Relaxed structures from a DFT study of SiH2 adsorbed on Si-terminated NiSi2(111)

They can include metastable forms and reference structures, such as a clean host or a free molecule. Learned potentials proposed many of the starting structures, and made any amorphous part.

A slab (H2Ni36Si73), relaxed in rev-vdW-DF2 with the first 54 atoms held:
111
Lattice="11.5344 0 0 -5.7672 9.9891 0 0 0 27.5" pbc="T T F"
Si 0 2.22 6
Si 3.845 2.22 6
Si 7.69 2.22 6
Si -1.922 5.55 6
Si 1.922 5.55 6
Si 5.767 5.55 6
Si -3.845 8.879 6
Si 0 8.879 6
Si 3.845 8.879 6
Ni 1.922 1.11 6.785
Ni 5.767 1.11 6.785
Ni 9.612 1.11 6.785
Ni 0 4.44 6.785
Ni 3.845 4.44 6.785
Ni 7.69 4.44 6.785
Ni -1.922 7.769 6.785
Ni 1.922 7.769 6.785
Ni 5.767 7.769 6.785
Si 0 0 7.57
Si 3.845 0 7.57
Si 7.69 0 7.57
Si -1.922 3.33 7.57
Si 1.922 3.33 7.57
Si 5.767 3.33 7.57
Si -3.845 6.659 7.57
Si 0 6.659 7.57
Si 3.845 6.659 7.57
Si 1.922 1.11 9.139
Si 5.767 1.11 9.139
Si 9.612 1.11 9.139
Si 0 4.44 9.139
Si 3.845 4.44 9.139
Si 7.69 4.44 9.139
Si -1.922 7.769 9.139
Si 1.922 7.769 9.139
Si 5.767 7.769 9.139
Ni 0 0 9.924
Ni 3.845 0 9.924
Ni 7.69 0 9.924
Ni -1.922 3.33 9.924
Ni 1.922 3.33 9.924
Ni 5.767 3.33 9.924
Ni -3.845 6.659 9.924
Ni 0 6.659 9.924
Ni 3.845 6.659 9.924
Si 0 2.22 10.709
Si 3.845 2.22 10.709
Si 7.69 2.22 10.709
Si -1.922 5.55 10.709
Si 1.922 5.55 10.709
Si 5.767 5.55 10.709
Si -3.845 8.879 10.709
Si 0 8.879 10.709
Si 3.845 8.879 10.709
Si -1.888 3.307 12.272
Si 1.954 3.311 12.276
Si 5.801 3.309 12.273
Si -3.81 6.639 12.271
Si 0.037 6.641 12.272
Si 3.876 6.643 12.276
Si -5.737 9.969 12.276
Si -1.888 9.969 12.273
Si 1.96 9.968 12.267
Ni 0.032 2.196 13.075
Ni 3.879 2.199 13.06
Ni 7.727 2.192 13.053
Ni -1.885 5.528 13.057
Ni 1.957 5.532 13.076
Ni 5.805 5.532 13.058
Ni -3.811 8.855 13.059
Ni 0.043 8.861 13.052
Ni 3.879 8.859 13.076
Si 1.964 1.081 13.85
Si 0.039 4.416 13.84
Si 3.891 4.418 13.848
Si 7.729 4.412 13.838
Si -1.879 7.748 13.839
Si 5.808 1.087 13.853
Si 9.649 1.086 13.868
Si 1.961 7.748 13.869
Si 5.807 7.745 13.861
Si 3.899 2.188 15.436
Si 7.728 2.161 15.429
Si -1.864 5.516 15.427
Si 5.848 5.513 15.439
Si -3.772 8.828 15.44
Si 0.07 8.878 15.428
Si 0.042 2.181 15.461
Si 1.976 5.533 15.463
Si 3.906 8.844 15.459
Ni 0.064 4.402 16.147
Ni 7.766 4.381 16.131
Ni -1.832 7.733 16.131
Ni 1.977 1.062 16.152
Ni 5.806 1.089 16.166
Ni 9.662 1.068 16.182
Ni 3.913 4.416 16.15
Ni 1.983 7.747 16.182
Ni 5.841 7.727 16.165
Si 2.022 3.272 16.883
Si 5.845 3.309 16.878
Si -3.76 6.611 16.915
Si 3.913 6.63 16.893
Si -5.707 9.944 16.893
Si -1.864 9.934 16.88
Si 1.966 9.964 16.915
Si -1.87 3.261 16.973
Si 0.086 6.648 16.971
Si -0.562 4.771 18.401
H -1.78 5.466 18.94
H 0.314 4.264 19.496

A slab (H2Ni36Si73), relaxed in rev-vdW-DF2 with the first 54 atoms held:
111
Lattice="11.5344 0 0 -5.7672 9.9891 0 0 0 27.5" pbc="T T F"
Si 0 2.22 6
Si 3.845 2.22 6
Si 7.69 2.22 6
Si -1.922 5.55 6
Si 1.922 5.55 6
Si 5.767 5.55 6
Si -3.845 8.879 6
Si 0 8.879 6
Si 3.845 8.879 6
Ni 1.922 1.11 6.785
Ni 5.767 1.11 6.785
Ni 9.612 1.11 6.785
Ni 0 4.44 6.785
Ni 3.845 4.44 6.785
Ni 7.69 4.44 6.785
Ni -1.922 7.769 6.785
Ni 1.922 7.769 6.785
Ni 5.767 7.769 6.785
Si 0 0 7.57
Si 3.845 0 7.57
Si 7.69 0 7.57
Si -1.922 3.33 7.57
Si 1.922 3.33 7.57
Si 5.767 3.33 7.57
Si -3.845 6.659 7.57
Si 0 6.659 7.57
Si 3.845 6.659 7.57
Si 1.922 1.11 9.139
Si 5.767 1.11 9.139
Si 9.612 1.11 9.139
Si 0 4.44 9.139
Si 3.845 4.44 9.139
Si 7.69 4.44 9.139
Si -1.922 7.769 9.139
Si 1.922 7.769 9.139
Si 5.767 7.769 9.139
Ni 0 0 9.924
Ni 3.845 0 9.924
Ni 7.69 0 9.924
Ni -1.922 3.33 9.924
Ni 1.922 3.33 9.924
Ni 5.767 3.33 9.924
Ni -3.845 6.659 9.924
Ni 0 6.659 9.924
Ni 3.845 6.659 9.924
Si 0 2.22 10.709
Si 3.845 2.22 10.709
Si 7.69 2.22 10.709
Si -1.922 5.55 10.709
Si 1.922 5.55 10.709
Si 5.767 5.55 10.709
Si -3.845 8.879 10.709
Si 0 8.879 10.709
Si 3.845 8.879 10.709
Si -1.891 3.306 12.272
Si 1.955 3.311 12.273
Si 5.802 3.312 12.276
Si -3.817 6.642 12.273
Si 0.03 6.639 12.27
Si 3.88 6.643 12.275
Si -5.737 9.968 12.268
Si -1.89 9.971 12.272
Si 1.957 9.97 12.276
Ni 0.034 2.193 13.053
Ni 3.881 2.201 13.06
Ni 7.728 2.197 13.075
Ni -1.891 5.527 13.057
Ni 1.955 5.534 13.057
Ni 5.802 5.532 13.075
Ni -3.815 8.863 13.053
Ni 0.036 8.854 13.057
Ni 3.881 8.86 13.075
Si 0.035 4.413 13.838
Si 7.725 4.416 13.839
Si -1.89 7.748 13.84
Si 1.959 1.086 13.853
Si 5.801 1.08 13.85
Si 9.65 1.088 13.868
Si 3.874 4.418 13.852
Si 1.956 7.746 13.86
Si 5.805 7.749 13.869
Si 0.075 2.16 15.43
Si 3.904 2.189 15.437
Si -1.867 5.516 15.427
Si 1.954 5.512 15.44
Si 0.04 8.828 15.44
Si -3.802 8.876 15.429
Si 7.759 2.18 15.462
Si 5.826 5.528 15.464
Si 3.897 8.844 15.459
Ni 0.037 4.38 16.13
Ni 7.74 4.401 16.144
Ni -1.898 7.731 16.131
Ni 1.998 1.087 16.165
Ni 5.825 1.06 16.151
Ni 9.676 1.068 16.18
Ni 3.887 4.416 16.155
Ni 1.964 7.727 16.163
Ni 5.821 7.745 16.181
Si 1.955 3.307 16.881
Si 5.777 3.271 16.889
Si 0.026 6.611 16.916
Si 3.888 6.631 16.893
Si -1.87 9.932 16.882
Si 1.975 9.945 16.895
Si -5.701 9.962 16.917
Si -1.865 3.264 16.97
Si -3.816 6.644 16.971
Si 8.37 4.761 18.406
H -1.958 5.462 18.958
H 7.48 4.255 19.489
